Relaxed structures from a DFT study of WF6 adsorbed on bare Mo(110)

They can include metastable forms and reference structures, such as a clean host or a free molecule. Learned potentials proposed many of the starting structures, and made any amorphous part.

A slab (F6Mo64W), relaxed in r2SCAN+rVV10 with the first 32 atoms held:
71
Lattice="10.8912 0 0 -3.6304 10.2683 0 0 0 28" pbc="T T F"
Mo 0.908 1.284 5
Mo 3.63 1.284 5
Mo 6.353 1.284 5
Mo 9.076 1.284 5
Mo 0 3.851 5
Mo 2.723 3.851 5
Mo 5.446 3.851 5
Mo 8.168 3.851 5
Mo -0.908 6.418 5
Mo 1.815 6.418 5
Mo 4.538 6.418 5
Mo 7.261 6.418 5
Mo -1.815 8.985 5
Mo 0.908 8.985 5
Mo 3.63 8.985 5
Mo 6.353 8.985 5
Mo 0 0 7.223
Mo 2.723 0 7.223
Mo 5.446 0 7.223
Mo 8.168 0 7.223
Mo -0.908 2.567 7.223
Mo 1.815 2.567 7.223
Mo 4.538 2.567 7.223
Mo 7.261 2.567 7.223
Mo -1.815 5.134 7.223
Mo 0.908 5.134 7.223
Mo 3.63 5.134 7.223
Mo 6.353 5.134 7.223
Mo -2.723 7.701 7.223
Mo 0 7.701 7.223
Mo 2.723 7.701 7.223
Mo 5.446 7.701 7.223
Mo 6.337 1.302 9.444
Mo 1.811 6.412 9.443
Mo 3.663 9.031 9.402
Mo 6.376 8.976 9.443
Mo 0.917 1.276 9.457
Mo 3.639 1.274 9.457
Mo 9.087 1.298 9.466
Mo -0.012 3.832 9.454
Mo 2.708 3.858 9.466
Mo 5.423 3.859 9.461
Mo 8.159 3.857 9.457
Mo -0.896 6.406 9.466
Mo 4.531 6.43 9.463
Mo 7.249 6.424 9.457
Mo -1.8 8.966 9.461
Mo 0.921 8.983 9.462
Mo 8.205 0.051 11.495
Mo 2.796 7.805 11.535
Mo 1.812 2.527 11.574
Mo 4.547 2.52 11.584
Mo 7.236 2.576 11.587
Mo 9.981 2.563 11.575
Mo 6.331 5.104 11.572
Mo 9.039 5.118 11.574
Mo 8.121 7.694 11.585
Mo -3.614 10.248 11.588
Mo -0.929 10.238 11.572
Mo 5.397 0.01 11.661
Mo 0.873 5.084 11.67
Mo 3.567 5.119 11.668
Mo 0.006 7.636 11.666
Mo 5.472 7.659 11.661
F 4.124 7.622 13.432
F 2.179 8.985 13.439
W 2.061 6.77 13.675
F 0.927 5.164 13.85
F 3.382 5.3 13.852
F 0.233 7.52 13.851
F 2.408 7.254 15.48

A slab (F6Mo64W), relaxed in r2SCAN+rVV10 with the first 32 atoms held:
71
Lattice="10.8912 0 0 -3.6304 10.2683 0 0 0 28" pbc="T T F"
Mo 0.908 1.284 5
Mo 3.63 1.284 5
Mo 6.353 1.284 5
Mo 9.076 1.284 5
Mo 0 3.851 5
Mo 2.723 3.851 5
Mo 5.446 3.851 5
Mo 8.168 3.851 5
Mo -0.908 6.418 5
Mo 1.815 6.418 5
Mo 4.538 6.418 5
Mo 7.261 6.418 5
Mo -1.815 8.985 5
Mo 0.908 8.985 5
Mo 3.63 8.985 5
Mo 6.353 8.985 5
Mo 0 0 7.223
Mo 2.723 0 7.223
Mo 5.446 0 7.223
Mo 8.168 0 7.223
Mo -0.908 2.567 7.223
Mo 1.815 2.567 7.223
Mo 4.538 2.567 7.223
Mo 7.261 2.567 7.223
Mo -1.815 5.134 7.223
Mo 0.908 5.134 7.223
Mo 3.63 5.134 7.223
Mo 6.353 5.134 7.223
Mo -2.723 7.701 7.223
Mo 0 7.701 7.223
Mo 2.723 7.701 7.223
Mo 5.446 7.701 7.223
Mo 3.628 1.279 9.442
Mo 2.728 3.844 9.449
Mo 4.546 6.415 9.449
Mo 7.264 6.421 9.443
Mo 0.905 1.285 9.458
Mo 6.341 1.29 9.467
Mo 9.072 1.286 9.453
Mo -0.003 3.851 9.454
Mo 5.428 3.863 9.465
Mo 8.158 3.859 9.467
Mo -0.905 6.417 9.456
Mo 1.83 6.407 9.462
Mo -1.818 8.986 9.458
Mo 0.909 8.982 9.456
Mo 3.628 8.987 9.454
Mo 6.351 8.986 9.459
Mo 8.173 0.003 11.588
Mo 10.874 0.01 11.584
Mo 7.298 2.54 11.555
Mo 1.803 2.559 11.57
Mo 9.984 2.561 11.588
Mo -1.796 5.144 11.562
Mo 0.892 5.126 11.557
Mo -2.707 7.701 11.578
Mo -0.016 7.712 11.582
Mo 2.724 7.718 11.557
Mo 5.45 7.713 11.57
Mo 1.812 10.246 11.562
Mo -0.904 10.251 11.577
Mo 4.479 2.587 11.674
Mo 3.71 5.077 11.739
Mo 6.31 5.181 11.677
F 5.106 2.529 13.685
F 6.571 4.595 13.686
F 3.027 5.546 13.675
W 4.627 4.417 14.321
F 3.166 3.586 15.065
F 4.929 6.067 15.072
F 5.641 3.697 15.723

A slab (F6Mo64W), relaxed in r2SCAN+rVV10 with the first 32 atoms held:
71
Lattice="10.8912 0 0 -3.6304 10.2683 0 0 0 28" pbc="T T F"
Mo 0.908 1.284 5
Mo 3.63 1.284 5
Mo 6.353 1.284 5
Mo 9.076 1.284 5
Mo 0 3.851 5
Mo 2.723 3.851 5
Mo 5.446 3.851 5
Mo 8.168 3.851 5
Mo -0.908 6.418 5
Mo 1.815 6.418 5
Mo 4.538 6.418 5
Mo 7.261 6.418 5
Mo -1.815 8.985 5
Mo 0.908 8.985 5
Mo 3.63 8.985 5
Mo 6.353 8.985 5
Mo 0 0 7.223
Mo 2.723 0 7.223
Mo 5.446 0 7.223
Mo 8.168 0 7.223
Mo -0.908 2.567 7.223
Mo 1.815 2.567 7.223
Mo 4.538 2.567 7.223
Mo 7.261 2.567 7.223
Mo -1.815 5.134 7.223
Mo 0.908 5.134 7.223
Mo 3.63 5.134 7.223
Mo 6.353 5.134 7.223
Mo -2.723 7.701 7.223
Mo 0 7.701 7.223
Mo 2.723 7.701 7.223
Mo 5.446 7.701 7.223
Mo 0.888 1.297 9.449
Mo 6.367 1.271 9.439
Mo 5.416 3.818 9.444
Mo 1.812 6.421 9.448
Mo 7.261 6.42 9.43
Mo -1.795 9.019 9.436
Mo 3.626 1.289 9.478
Mo 9.075 1.282 9.451
Mo -0.023 3.862 9.461
Mo 2.708 3.857 9.473
Mo 8.149 3.86 9.462
Mo -0.929 6.431 9.457
Mo 4.547 6.411 9.463
Mo 0.924 8.981 9.45
Mo 3.652 8.969 9.463
Mo 6.372 8.974 9.463
Mo 2.735 0.009 11.543
Mo 5.442 0.008 11.583
Mo -0.008 0.058 11.576
Mo 4.593 2.498 11.577
Mo 7.265 2.523 11.572
Mo -0.883 2.579 11.576
Mo 1.768 2.591 11.63
Mo 6.301 5.061 11.622
Mo 0.823 5.184 11.572
Mo 3.537 5.161 11.596
Mo 0.053 7.709 11.578
Mo 2.741 7.672 11.578
Mo -2.674 7.794 11.64
Mo 4.535 10.265 11.569
Mo 9.008 5.173 11.715
Mo 5.502 7.667 11.699
F 3.357 3.422 13.047
W 7.243 6.411 13.684
F 6.063 4.83 13.799
F -2.512 8.018 13.829
F 8.849 5.272 13.897
F 5.634 7.556 13.877
F 7.228 6.4 15.597

A slab (F6Mo64W), relaxed in rev-vdW-DF2 with the first 32 atoms held:
71
Lattice="10.9054 0 0 -3.6351 10.2817 0 0 0 28.0364" pbc="T T F"
Mo 0.909 1.286 5.007
Mo 3.635 1.286 5.007
Mo 6.361 1.286 5.007
Mo 9.088 1.286 5.007
Mo 0 3.856 5.007
Mo 2.727 3.856 5.007
Mo 5.453 3.856 5.007
Mo 8.179 3.856 5.007
Mo -0.909 6.426 5.007
Mo 1.817 6.426 5.007
Mo 4.544 6.426 5.007
Mo 7.27 6.426 5.007
Mo -1.817 8.997 5.007
Mo 0.909 8.997 5.007
Mo 3.635 8.997 5.007
Mo 6.361 8.997 5.007
Mo 0 0 7.232
Mo 2.727 0 7.232
Mo 5.453 0 7.232
Mo 8.179 0 7.232
Mo -0.909 2.57 7.232
Mo 1.817 2.57 7.232
Mo 4.544 2.57 7.232
Mo 7.27 2.57 7.232
Mo -1.817 5.141 7.232
Mo 0.909 5.141 7.232
Mo 3.635 5.141 7.232
Mo 6.361 5.141 7.232
Mo -2.727 7.711 7.232
Mo 0 7.711 7.232
Mo 2.727 7.711 7.232
Mo 5.453 7.711 7.232
Mo 3.669 9.043 9.408
Mo 0.916 1.279 9.469
Mo 3.645 1.275 9.469
Mo 6.344 1.301 9.457
Mo 9.099 1.3 9.476
Mo -0.012 3.839 9.466
Mo 2.713 3.863 9.479
Mo 5.43 3.863 9.472
Mo 8.17 3.86 9.469
Mo -0.897 6.416 9.479
Mo 1.811 6.417 9.452
Mo 4.539 6.436 9.475
Mo 7.258 6.432 9.468
Mo -1.803 8.977 9.471
Mo 0.92 8.995 9.475
Mo 6.382 8.985 9.457
Mo 8.214 0.05 11.509
Mo 2.79 7.803 11.522
Mo 1.813 2.532 11.59
Mo 4.552 2.524 11.6
Mo 7.248 2.579 11.601
Mo 9.995 2.568 11.592
Mo 6.338 5.117 11.586
Mo 9.053 5.123 11.589
Mo 8.132 7.704 11.6
Mo -3.62 10.264 11.6
Mo -0.924 10.251 11.586
Mo 5.4 0.006 11.683
Mo 0.877 5.096 11.686
Mo 3.581 5.124 11.681
Mo 0.002 7.654 11.681
Mo 5.477 7.664 11.685
F 4.165 7.654 13.484
F 2.19 9.038 13.492
W 2.085 6.811 13.709
F 0.94 5.188 13.873
F 3.402 5.317 13.877
F 0.236 7.548 13.878
F 2.434 7.293 15.528

A slab (F6Mo64W), relaxed in vdW-DF2 with the first 32 atoms held:
71
Lattice="11.1831 0 0 -3.7277 10.5435 0 0 0 28.7504" pbc="T T F"
Mo 0.932 1.318 5.134
Mo 3.727 1.318 5.134
Mo 6.523 1.318 5.134
Mo 9.319 1.318 5.134
Mo 0 3.954 5.134
Mo 2.796 3.954 5.134
Mo 5.592 3.954 5.134
Mo 8.387 3.954 5.134
Mo -0.932 6.59 5.134
Mo 1.864 6.59 5.134
Mo 4.66 6.59 5.134
Mo 7.456 6.59 5.134
Mo -1.864 9.226 5.134
Mo 0.932 9.226 5.134
Mo 3.727 9.226 5.134
Mo 6.523 9.226 5.134
Mo 0 0 7.417
Mo 2.796 0 7.417
Mo 5.592 0 7.417
Mo 8.387 0 7.417
Mo -0.932 2.636 7.417
Mo 1.864 2.636 7.417
Mo 4.66 2.636 7.417
Mo 7.456 2.636 7.417
Mo -1.864 5.272 7.417
Mo 0.932 5.272 7.417
Mo 3.727 5.272 7.417
Mo 6.523 5.272 7.417
Mo -2.796 7.907 7.417
Mo 0 7.907 7.417
Mo 2.796 7.907 7.417
Mo 5.592 7.907 7.417
Mo 0.952 1.3 9.706
Mo 3.734 1.31 9.726
Mo 6.518 1.32 9.696
Mo 9.336 1.314 9.732
Mo -0.011 3.938 9.695
Mo 2.782 3.971 9.709
Mo 5.571 3.963 9.723
Mo 8.378 3.952 9.709
Mo -0.917 6.583 9.714
Mo 1.86 6.574 9.691
Mo 4.656 6.585 9.718
Mo 7.459 6.588 9.704
Mo -1.855 9.226 9.716
Mo 0.928 9.232 9.737
Mo 6.522 9.22 9.732
Mo 3.758 9.264 9.66
Mo 8.263 0.066 11.927
Mo 1.849 2.628 11.879
Mo 7.484 2.626 11.889
Mo 10.245 2.631 11.862
Mo 4.657 2.72 11.866
Mo 0.917 5.193 11.918
Mo 6.521 5.321 11.894
Mo 9.274 5.252 11.884
Mo -2.722 7.846 11.893
Mo 2.784 7.887 11.881
Mo 5.641 7.882 11.914
Mo -3.621 10.502 11.949
Mo 2.724 0.065 11.977
Mo 3.77 5.251 12.014
Mo -0.06 7.876 11.956
Mo 1.96 10.483 11.955
F 5.846 9.699 13.407
F 4.26 0.197 13.555
F 0.915 5.266 14.113
W 2.09 6.937 14.141
F 0.311 7.845 14.313
F 3.548 5.574 14.37
F 2.996 8.224 15.201

A slab (F6Mo64W), relaxed in rev-vdW-DF2 with the first 32 atoms held:
71
Lattice="10.9054 0 0 -3.6351 10.2817 0 0 0 28.0364" pbc="T T F"
Mo 0.909 1.286 5.007
Mo 3.635 1.286 5.007
Mo 6.361 1.286 5.007
Mo 9.088 1.286 5.007
Mo 0 3.856 5.007
Mo 2.727 3.856 5.007
Mo 5.453 3.856 5.007
Mo 8.179 3.856 5.007
Mo -0.909 6.426 5.007
Mo 1.817 6.426 5.007
Mo 4.544 6.426 5.007
Mo 7.27 6.426 5.007
Mo -1.817 8.997 5.007
Mo 0.909 8.997 5.007
Mo 3.635 8.997 5.007
Mo 6.361 8.997 5.007
Mo 0 0 7.232
Mo 2.727 0 7.232
Mo 5.453 0 7.232
Mo 8.179 0 7.232
Mo -0.909 2.57 7.232
Mo 1.817 2.57 7.232
Mo 4.544 2.57 7.232
Mo 7.27 2.57 7.232
Mo -1.817 5.141 7.232
Mo 0.909 5.141 7.232
Mo 3.635 5.141 7.232
Mo 6.361 5.141 7.232
Mo -2.727 7.711 7.232
Mo 0 7.711 7.232
Mo 2.727 7.711 7.232
Mo 5.453 7.711 7.232
Mo 7.271 6.428 9.442
Mo -1.797 9.03 9.447
Mo 0.889 1.298 9.459
Mo 3.63 1.291 9.488
Mo 6.373 1.274 9.45
Mo 9.087 1.284 9.461
Mo 5.423 3.824 9.455
Mo -0.023 3.867 9.47
Mo 2.712 3.861 9.482
Mo 8.16 3.867 9.475
Mo -0.932 6.439 9.47
Mo 1.816 6.429 9.459
Mo 4.554 6.42 9.475
Mo 0.924 8.993 9.461
Mo 3.658 8.98 9.473
Mo 6.38 8.984 9.477
Mo 2.734 0.009 11.559
Mo 5.452 0.007 11.598
Mo -0.007 0.058 11.589
Mo 4.602 2.5 11.594
Mo 7.278 2.525 11.586
Mo -0.891 2.581 11.588
Mo 1.768 2.596 11.638
Mo 6.308 5.068 11.637
Mo 0.824 5.191 11.583
Mo 3.537 5.167 11.609
Mo 0.055 7.722 11.591
Mo 2.743 7.682 11.592
Mo 4.54 10.279 11.581
Mo 9.019 5.182 11.727
Mo 5.512 7.675 11.711
Mo -2.677 7.803 11.656
F 3.366 3.416 13.082
W 7.254 6.42 13.716
F 6.067 4.825 13.826
F 8.874 5.269 13.921
F 5.632 7.576 13.902
F -2.504 8.04 13.855
F 7.241 6.41 15.641

A slab (F6Mo64W), relaxed in vdW-DF2 with the first 32 atoms held:
71
Lattice="11.1831 0 0 -3.7277 10.5435 0 0 0 28.7504" pbc="T T F"
Mo 0.932 1.318 5.134
Mo 3.727 1.318 5.134
Mo 6.523 1.318 5.134
Mo 9.319 1.318 5.134
Mo 0 3.954 5.134
Mo 2.796 3.954 5.134
Mo 5.592 3.954 5.134
Mo 8.387 3.954 5.134
Mo -0.932 6.59 5.134
Mo 1.864 6.59 5.134
Mo 4.66 6.59 5.134
Mo 7.456 6.59 5.134
Mo -1.864 9.226 5.134
Mo 0.932 9.226 5.134
Mo 3.727 9.226 5.134
Mo 6.523 9.226 5.134
Mo 0 0 7.417
Mo 2.796 0 7.417
Mo 5.592 0 7.417
Mo 8.387 0 7.417
Mo -0.932 2.636 7.417
Mo 1.864 2.636 7.417
Mo 4.66 2.636 7.417
Mo 7.456 2.636 7.417
Mo -1.864 5.272 7.417
Mo 0.932 5.272 7.417
Mo 3.727 5.272 7.417
Mo 6.523 5.272 7.417
Mo -2.796 7.907 7.417
Mo 0 7.907 7.417
Mo 2.796 7.907 7.417
Mo 5.592 7.907 7.417
Mo 0.91 1.333 9.705
Mo 3.722 1.325 9.737
Mo 6.538 1.305 9.69
Mo 9.318 1.316 9.704
Mo 5.559 3.92 9.701
Mo -0.026 3.968 9.714
Mo 2.781 3.96 9.73
Mo 8.367 3.966 9.721
Mo -0.959 6.605 9.714
Mo 1.861 6.594 9.702
Mo 4.671 6.582 9.723
Mo 7.456 6.591 9.687
Mo 0.949 9.222 9.706
Mo 3.752 9.208 9.717
Mo 6.546 9.21 9.722
Mo -1.842 9.261 9.689
Mo 2.8 0.008 11.853
Mo 5.588 0.009 11.897
Mo -0.006 0.055 11.883
Mo 4.745 2.545 11.896
Mo -0.904 2.645 11.887
Mo 7.456 2.588 11.88
Mo 1.788 2.661 11.94
Mo 6.475 5.206 11.941
Mo 0.839 5.329 11.881
Mo 3.621 5.314 11.908
Mo 0.057 7.921 11.884
Mo 2.821 7.871 11.889
Mo 4.655 10.542 11.875
Mo 9.262 5.303 12.022
Mo 5.645 7.88 12.008
Mo -2.749 7.999 11.961
F 3.462 3.489 13.387
W 7.442 6.584 14.081
F 6.229 4.959 14.184
F -2.565 8.231 14.216
F 9.09 5.404 14.273
F 5.789 7.767 14.256
F 7.43 6.574 16.043
